Relaxed structures: Fd-3m La2Zr2O7(110) on Pa-3 MgSe2(110)

2 cells of La2Zr2O7(110) on 3 of MgSe2(110), with [001] along [1-11]; the film is strained by +3.5% and +3.5% in the plane and −2.1% along its normal. The learned potential PET-MAD placed the film on the substrate, for up to three pairs of terminations. DFT then relaxed up to 6 Å on each side of the interface, with the rest of the substrate held and the rest of the film rigid, and the same atoms of each slab alone.

The interface (40 La, 48 Mg, 140 O, 96 Se and 40 Zr atoms), relaxed in r2SCAN+rVV10:
364
Lattice="6.4411 9.1091 0 -12.8822 9.1091 0 0 0 51.2" pbc="T T F"
Se -0.983 2.262 6.827
Se -7.424 11.371 6.827
Se -0.983 11.371 6.827
Se -7.16 5.902 7.766
Se -0.719 5.902 7.766
Se -5.646 7.771 7.83
Se 0.795 7.771 7.83
Se -7.16 15.011 7.766
Se -5.646 16.88 7.83
Mg -3.195 2.304 8.172
Mg -9.578 6.923 8.249
Mg -3.137 6.922 8.249
Mg 3.305 6.922 8.249
Mg -9.636 11.413 8.172
Mg -3.195 11.413 8.172
Se 0.571 2.331 8.652
Se -5.87 11.44 8.652
Se 0.571 11.44 8.652
Se -8.915 9.207 9.239
Se -2.474 9.207 9.239
Se 3.967 9.207 9.239
Mg -6.485 4.597 10.036
Mg -0.044 4.597 10.036
Mg -6.485 13.706 10.036
Mg -12.771 9.101 10.081
Mg -6.33 9.101 10.081
Mg 0.112 9.1 10.081
Se -3.975 5.49 10.205
Se 2.466 5.49 10.205
Se -3.975 14.599 10.205
Se -2.524 3.616 10.279
Se -8.966 12.725 10.279
Se -2.524 12.725 10.279
Se -10.329 9.108 11.178
Se -3.888 9.108 11.178
Se 2.553 9.108 11.178
Se -7.114 6.844 11.443
Se -0.673 6.844 11.443
Se -7.114 15.953 11.443
Se -0.686 1.307 12.436
Mg -3.221 2.277 12.436
Se 0.686 3.248 12.436
Mg -9.662 6.832 12.436
Mg -3.22 6.832 12.436
Mg 3.22 6.832 12.436
Se -7.127 10.416 12.436
Se -0.686 10.416 12.436
Mg -9.662 11.386 12.436
Mg -3.22 11.386 12.436
Se -5.755 12.357 12.436
Se 0.686 12.357 12.436
Se -5.755 6.832 13.406
Se 0.686 6.832 13.406
Se -5.755 15.941 13.406
Se -2.534 4.554 13.743
Se -8.976 13.664 13.743
Se -2.534 13.664 13.743
Mg 0 0 14.713
Mg -6.441 4.555 14.713
Mg 0 4.554 14.713
Se -8.976 8.139 14.713
Se -2.534 8.139 14.713
Se 3.907 8.139 14.713
Mg -6.441 9.109 14.713
Mg 0 9.109 14.713
Se -10.348 10.079 14.713
Se -3.907 10.079 14.713
Se 2.534 10.079 14.713
Mg -6.441 13.664 14.713
Se -3.907 4.554 15.684
Se 2.534 4.554 15.684
Se -3.907 13.664 15.684
Se -0.686 2.277 16.02
Se -7.127 11.386 16.02
Se -0.686 11.386 16.02
Mg -3.221 2.277 16.991
Se -7.127 5.861 16.991
Se -0.686 5.861 16.991
Mg -9.662 6.832 16.991
Mg -3.22 6.832 16.991
Mg 3.22 6.832 16.991
Se -5.755 7.802 16.991
Se 0.686 7.802 16.991
Mg -9.662 11.386 16.991
Mg -3.22 11.386 16.991
Se -7.127 14.97 16.991
Se -5.755 16.911 16.991
Se 0.686 2.277 17.961
Se -5.755 11.386 17.961
Se 0.686 11.386 17.961
Se -8.976 9.109 18.297
Se -2.534 9.109 18.297
Se 3.907 9.109 18.297
Se -2.491 3.63 19.197
Se 2.532 5.518 19.227
Mg -6.408 13.65 19.222
Mg -0.028 13.664 19.223
Mg -0.013 0.018 19.323
Mg 0.008 4.599 19.267
Mg -6.448 9.065 19.258
Mg -0.065 9.182 19.335
Se -8.97 12.693 19.27
Se -2.552 12.672 19.296
Se -3.865 14.653 19.304
Se -3.887 5.555 19.354
Se 2.466 9.135 20.145
Se -3.92 9.059 20.244
Se -10.332 9.096 20.267
Se -7.151 15.902 20.483
Se -0.654 6.907 20.671
Se -7.112 6.73 20.751
Mg -3.135 2.241 21.316
Se 0.822 3.263 21.431
Se 0.584 12.332 21.402
Mg 3.077 6.813 21.456
Se -7.15 10.422 21.465
Se -5.815 12.367 21.461
Mg -9.618 6.815 21.637
Mg -3.302 11.308 21.584
Mg -9.616 11.418 21.611
Mg -3.074 6.964 21.736
Se -0.789 10.412 21.654
Se -0.552 1.311 21.826
Se -5.777 15.898 22.416
Se -2.474 4.499 22.636
Se -5.625 6.703 22.649
Se 0.651 6.912 22.672
Se -9.188 13.752 22.96
Se 4.061 8.508 23.106
Se -2.902 13.492 23.065
Se 2.227 9.993 23.152
Mg -4.87 4.213 23.547
Mg -6.337 9.044 23.502
Mg 0.204 4.55 23.605
Mg -11.966 9.068 23.639
Se -8.844 8.212 24.028
Mg -6.906 14.074 23.951
Se -3.961 9.947 24.135
Se -9.846 10.427 24.18
Se -2.83 7.818 24.341
Se -4.661 12.949 24.618
Se 2.404 4.369 24.983
Se -2.03 4.676 25.019
O 0.991 12.553 25.187
Mg -0.201 8.281 25.259
O -5.603 17.261 25.361
La -1.426 12.625 25.654
O -7.075 14.87 25.738
Zr 1.825 10.609 25.795
La 4.803 8.163 25.906
O 1.739 8.463 25.908
O -0.415 10.2 25.923
O 3.808 10.341 25.949
O -2.762 14.858 26.012
Zr -4.678 15.441 26.025
O -0.442 7.769 27.313
La -11.065 9.748 27.301
O -2.717 11.368 27.315
O 0.992 2.945 27.461
La -4.734 5.001 27.541
O 3.761 6.805 27.521
La -8.003 7.204 27.515
O -5.487 7.351 27.523
O -6.833 12.143 27.524
O -0.634 13.808 27.462
O -5.291 14.143 27.521
La -1.459 2.598 27.552
Zr 1.736 7.308 27.631
O -8.771 9.388 27.566
O 5.877 9.413 27.606
Zr -1.502 9.589 27.636
O 1.967 11.48 27.559
Zr -7.638 14.034 27.593
O -4.21 16.458 27.64
O -2.432 4.721 27.749
Zr -4.744 12.003 27.725
O -9.072 13.127 28.823
O 1.084 5.863 28.915
O -2.684 8.536 28.898
O -5.217 10.449 28.895
O 2.093 8.608 29.031
O -0.499 10.455 29.07
Zr 1.669 3.729 29.23
La -1.511 6.069 29.227
Zr -4.837 8.262 29.234
La -7.974 10.627 29.213
O -6.994 15.078 29.182
O -4.019 12.965 29.294
Zr -4.751 15.182 29.343
Zr 1.724 10.72 29.443
La -1.496 13.013 29.443
La 5.143 8.362 29.487
O -10.686 10.841 29.644
O -2.634 15.343 29.64
O -4.265 6.29 29.698
O -6.858 8.166 29.741
O 3.769 10.837 29.681
O -0.376 3.545 29.753
O 1.141 12.684 29.761
O -5.325 17.108 29.909
O -0.45 0.787 31.233
Zr -1.542 2.656 31.234
O -2.635 4.523 31.235
O 2.211 4.536 31.233
Zr -4.765 4.932 31.234
O -6.891 5.342 31.233
Zr -7.983 7.211 31.234
O -0.721 7.234 31.234
La 1.677 7.211 31.233
O 4.074 7.184 31.233
O -9.076 9.077 31.235
O -4.231 9.091 31.233
Zr -11.206 9.487 31.234
La -1.544 9.487 31.233
O 1.146 9.884 31.232
O -2.367 11.739 31.233
O -7.162 11.789 31.234
La -4.764 11.766 31.233
La -7.985 14.041 31.233
O -5.295 14.438 31.232
O -0.438 3.584 32.778
O -4.252 6.287 32.774
O -6.879 8.138 32.778
O -10.693 10.842 32.774
O 3.792 10.833 32.774
O 1.167 12.69 32.778
O -2.649 15.387 32.774
O -5.274 17.244 32.778
Zr 1.678 3.793 33.1
La -1.544 6.071 33.1
Zr -4.763 8.348 33.1
La 4.897 8.35 33.099
La -7.985 10.626 33.1
Zr 1.677 10.626 33.1
La -1.544 12.904 33.099
Zr -4.764 15.18 33.1
O 1.166 5.857 33.424
O -2.651 8.559 33.426
O 2.187 8.564 33.425
O -5.275 10.411 33.424
O -0.437 10.414 33.423
O -9.092 13.113 33.426
O -4.254 13.119 33.425
O -6.878 14.969 33.423
La -1.544 2.655 34.966
O 1.146 3.052 34.965
La -4.764 4.934 34.966
O -2.367 4.907 34.966
O 3.806 6.8 34.968
La -7.985 7.21 34.966
Zr 1.676 7.21 34.967
O -5.295 7.606 34.965
O -0.45 7.619 34.966
La -11.205 9.488 34.966
O -8.808 9.462 34.966
Zr -1.542 9.488 34.967
O 5.72 9.511 34.967
O -2.635 11.354 34.968
O 2.211 11.368 34.966
Zr -4.765 11.764 34.967
O -6.891 12.174 34.966
Zr -7.983 14.043 34.967
O -0.721 14.066 34.967
O -4.231 15.922 34.966
O 1.167 5.858 36.511
O -2.649 8.555 36.507
O 2.19 8.565 36.507
O -5.274 10.412 36.511
O -0.438 10.416 36.511
O -9.09 13.11 36.507
O -4.252 13.119 36.507
O -6.879 14.97 36.511
Zr 1.677 3.794 36.833
La -1.544 6.073 36.832
Zr -4.764 8.348 36.833
La 4.897 8.349 36.833
La -7.985 10.627 36.832
Zr 1.678 10.625 36.833
La -1.544 12.903 36.833
Zr -4.763 15.179 36.833
O -0.437 3.583 37.156
O -4.254 6.287 37.158
O -6.878 8.137 37.156
O -10.695 10.842 37.158
O 3.79 10.836 37.159
O 1.166 12.688 37.157
O -2.651 15.391 37.159
O -5.275 17.243 37.157
O -0.45 0.787 38.699
Zr -1.542 2.656 38.7
O -2.635 4.523 38.7
O 2.211 4.536 38.699
Zr -4.765 4.932 38.699
O -6.891 5.342 38.699
Zr -7.983 7.211 38.7
O -0.721 7.234 38.7
La 1.677 7.211 38.699
O 4.074 7.184 38.699
O -9.076 9.077 38.7
O -4.231 9.091 38.699
Zr -11.206 9.487 38.699
La -1.544 9.487 38.699
O 1.146 9.884 38.698
O -2.367 11.739 38.699
O -7.162 11.789 38.7
La -4.764 11.766 38.699
La -7.985 14.041 38.699
O -5.295 14.438 38.698
O -0.433 3.575 40.214
O -4.266 6.287 40.209
O -6.875 8.13 40.214
O -10.707 10.842 40.209
O 3.795 10.801 40.216
O 1.134 12.686 40.221
O -2.646 15.356 40.216
O -5.307 17.24 40.221
Zr 1.737 10.715 40.448
Zr -4.704 15.269 40.448
La 4.951 8.433 40.467
La -1.49 12.988 40.467
Zr 1.612 3.699 40.749
Zr -4.829 8.253 40.749
La -1.538 6.079 40.768
O 2.254 8.585 40.795
O -0.442 10.491 40.796
La -7.979 10.633 40.768
O -4.187 13.139 40.795
O -6.883 15.046 40.796
O 1.188 5.801 41.119
O -2.711 8.556 41.126
O -5.253 10.355 41.119
O -9.153 13.111 41.126
O -2.479 4.747 42.315
Zr 1.725 7.438 42.31
O -0.294 7.838 42.28
O -8.92 9.301 42.315
Zr -1.344 9.61 42.313
O 2.192 11.347 42.339
Zr -4.716 11.992 42.31
O -6.735 12.392 42.28
Zr -7.785 14.164 42.313
O -4.249 15.901 42.339
La -1.56 2.62 42.485
O 0.944 2.75 42.456
La -4.797 4.91 42.484
O 3.811 6.811 42.505
La -8.002 7.174 42.485
O -5.497 7.305 42.456
O 5.582 9.327 42.459
La -11.238 9.464 42.484
O -2.63 11.366 42.505
O -0.859 13.881 42.459
O 2.142 8.594 43.917
O -0.393 10.383 43.92
O -4.299 13.148 43.917
O -6.834 14.938 43.92
Zr 1.773 10.763 44.142
Zr -4.668 15.317 44.142
La 4.792 8.205 44.197
La -1.649 12.759 44.197
O 3.813 10.682 44.447
O 1.015 12.66 44.436
O -2.628 15.237 44.447
O -5.426 17.215 44.436

The strained slab of Fd-3m La2Zr2O7(110) alone (40 La, 140 O and 40 Zr atoms), relaxed in r2SCAN+rVV10:
220
Lattice="6.4411 9.1091 0 -12.8822 9.1091 0 0 0 33.6" pbc="T T F"
O -3.46 14.188 7.242
O 3.776 10.694 7.415
O 0.965 12.634 7.404
O -5.628 17.227 7.505
La -1.468 12.615 7.583
La 4.777 8.199 7.674
Zr 1.791 10.738 7.715
O -7.111 14.952 7.764
O -0.451 10.385 7.934
Zr -4.985 15.31 7.881
O 2.076 8.605 7.957
O -2.916 11.31 9.064
La -1.56 2.602 9.418
O 0.905 2.771 9.433
La -4.824 4.924 9.423
O 3.786 6.807 9.395
O 5.563 9.38 9.437
La -11.239 9.46 9.425
O -6.914 12.094 9.449
O -0.883 13.921 9.356
O -4.031 16.164 9.449
O -2.512 4.753 9.537
O -5.496 7.313 9.451
O -8.888 9.359 9.498
Zr -1.401 9.556 9.524
O 2.147 11.341 9.515
Zr -7.655 14.062 9.537
O -5.417 14.06 9.51
La -7.966 7.265 9.631
Zr 1.747 7.413 9.558
O -0.334 7.844 9.601
Zr -4.814 11.96 9.708
O -2.77 8.586 10.749
O -9.124 13.103 10.742
O 1.136 5.801 10.766
O -5.287 10.454 10.903
O -0.528 10.522 11.008
Zr 1.609 3.708 11.117
La -1.493 5.997 11.125
O 2.221 8.58 11.062
La -8.097 10.711 11.118
Zr -4.808 8.233 11.172
O -4.011 12.955 11.229
O -7.032 15.099 11.153
Zr -4.784 15.15 11.244
La 4.953 8.334 11.374
Zr 1.703 10.693 11.405
La -1.53 12.997 11.402
O -0.465 3.597 11.644
O -6.912 8.104 11.629
O -10.714 10.832 11.639
O 3.737 10.836 11.643
O 1.124 12.682 11.626
O -2.674 15.334 11.626
O -5.305 17.182 11.613
O -4.295 6.285 11.664
O -0.483 0.759 13.162
Zr -1.575 2.628 13.163
O -2.668 4.495 13.164
O 2.178 4.508 13.162
Zr -4.798 4.904 13.163
O -6.924 5.314 13.162
Zr -8.016 7.183 13.163
O -0.753 7.206 13.164
La 1.645 7.183 13.163
O 4.041 7.156 13.163
O -9.109 9.049 13.164
O -4.263 9.062 13.162
Zr -11.239 9.459 13.163
La -1.577 9.459 13.162
O 1.113 9.856 13.162
La -4.796 11.737 13.163
O -2.4 11.711 13.163
O -7.195 11.76 13.164
La -8.018 14.013 13.162
O -5.328 14.41 13.162
O -0.471 3.556 14.708
O -4.284 6.259 14.703
O -6.912 8.11 14.708
O -10.725 10.814 14.703
O 3.759 10.804 14.703
O 1.134 12.661 14.708
O -2.682 15.359 14.703
O -5.307 17.216 14.708
Zr 1.645 3.765 15.03
La -1.577 6.043 15.029
Zr -4.796 8.319 15.03
La 4.864 8.322 15.028
La -8.018 10.598 15.029
Zr 1.644 10.597 15.029
La -1.577 12.876 15.028
Zr -4.797 15.152 15.029
O 1.133 5.828 15.353
O -2.684 8.531 15.356
O 2.154 8.536 15.354
O -5.308 10.383 15.353
O -0.47 10.386 15.353
O -9.125 13.085 15.356
O -4.287 13.091 15.354
O -6.911 14.941 15.353
La -1.577 2.627 16.895
O 1.113 3.024 16.895
La -4.796 4.906 16.895
O -2.4 4.879 16.896
O 3.773 6.772 16.897
La -8.018 7.181 16.895
Zr 1.643 7.181 16.896
O -5.328 7.578 16.895
O -0.483 7.591 16.895
O -8.841 9.434 16.896
La -11.238 9.46 16.895
Zr -1.575 9.46 16.896
O 5.688 9.483 16.896
O -2.668 11.326 16.897
O 2.178 11.34 16.895
Zr -4.798 11.736 16.896
O -6.924 12.146 16.895
Zr -8.016 14.014 16.896
O -0.754 14.038 16.896
O -4.263 15.894 16.895
O 1.134 5.829 18.441
O -2.682 8.527 18.436
O 2.157 8.536 18.436
O -5.307 10.384 18.441
O -0.471 10.387 18.441
O -9.123 13.082 18.436
O -4.284 13.091 18.436
O -6.912 14.942 18.441
Zr 1.644 3.766 18.762
La -1.577 6.044 18.761
Zr -4.797 8.32 18.762
La 4.865 8.32 18.762
La -8.018 10.599 18.761
Zr 1.645 10.597 18.762
La -1.577 12.875 18.762
Zr -4.796 15.151 18.762
O -0.47 3.554 19.086
O -4.287 6.259 19.087
O -6.911 8.109 19.086
O -10.728 10.813 19.087
O 3.758 10.808 19.088
O 1.133 12.66 19.086
O -2.684 15.362 19.088
O -5.308 17.215 19.086
O -0.483 0.759 20.628
Zr -1.575 2.628 20.629
O -2.668 4.495 20.63
O 2.178 4.508 20.628
Zr -4.798 4.904 20.629
O -6.924 5.314 20.628
Zr -8.016 7.183 20.629
O -0.753 7.206 20.629
La 1.645 7.183 20.628
O 4.041 7.156 20.629
O -9.109 9.049 20.63
O -4.263 9.062 20.628
Zr -11.239 9.459 20.629
La -1.577 9.459 20.628
O 1.113 9.856 20.628
La -4.796 11.737 20.628
O -2.4 11.711 20.629
O -7.195 11.76 20.629
La -8.018 14.013 20.628
O -5.328 14.41 20.628
O -0.466 3.547 22.143
O -4.298 6.259 22.138
O -6.907 8.101 22.143
O -10.739 10.813 22.138
O 3.762 10.773 22.145
O -2.679 15.327 22.145
O 1.101 12.657 22.15
O -5.34 17.212 22.15
La 4.918 8.405 22.396
Zr 1.704 10.687 22.378
La -1.523 12.959 22.396
Zr -4.737 15.241 22.378
Zr 1.579 3.67 22.678
La -1.571 6.051 22.697
Zr -4.862 8.225 22.678
O 2.221 8.556 22.724
O -0.475 10.463 22.726
La -8.012 10.605 22.697
O -4.22 13.111 22.724
O -6.916 15.018 22.726
O 1.155 5.773 23.048
O -5.286 10.327 23.048
O -2.744 8.528 23.055
O -9.185 13.083 23.055
O -2.511 4.719 24.245
Zr 1.693 7.409 24.24
O -0.326 7.81 24.209
O -8.953 9.273 24.245
Zr -1.377 9.582 24.242
Zr -4.749 11.964 24.24
O -6.767 12.364 24.209
Zr -7.818 14.136 24.242
O 2.159 11.318 24.268
O -4.282 15.873 24.268
La -1.593 2.591 24.414
O 0.911 2.722 24.385
La -4.83 4.882 24.414
O 3.778 6.783 24.435
La -8.034 7.146 24.414
O -5.53 7.277 24.385
O 5.549 9.298 24.389
La -11.271 9.436 24.414
O -2.663 11.337 24.435
O -0.892 13.853 24.389
O 2.109 8.565 25.847
O -0.426 10.355 25.85
O -4.332 13.12 25.847
O -6.867 14.91 25.85
La 4.759 8.176 26.126
Zr 1.74 10.734 26.071
La -1.682 12.731 26.126
Zr -4.701 15.289 26.071
O 3.781 10.654 26.377
O 0.983 12.632 26.365
O -2.66 15.209 26.377
O -5.459 17.186 26.365
